Relaxed crystal structures

NbGe2 (P6222), relaxed in r2SCAN:
{"group": "P6_222", "cell": {"a": 4.979, "c": 6.776}, "sites": [["Nb", "3c", 0.5, 0, 0], ["Ge", "6i", 0.1633, 0.3266, 0]]}

TaGe2 (P6222), relaxed in PBEsol:
{"group": "P6_222", "cell": {"a": 4.941, "c": 6.731}, "sites": [["Ta", "3c", 0.5, 0, 0], ["Ge", "6i", 0.164, 0.328, 0]]}

Y2NiGaGe5 (Amm2), relaxed in r2SCAN:
{"group": "Amm2", "cell": {"a": 4.051, "b": 3.946, "c": 21.627}, "sites": [["Y", "2a", 0, 0, 0], ["Y", "2a", 0, 0, 0.3349], ["Ni", "2b", 0.5, 0, 0.5566], ["Ga", "2a", 0, 0, 0.616], ["Ge", "2a", 0, 0, 0.7297], ["Ge", "2b", 0.5, 0, 0.1125], ["Ge", "2b", 0.5, 0, 0.2287], ["Ge", "2b", 0.5, 0, 0.4511], ["Ge", "2b", 0.5, 0, 0.8792]]}
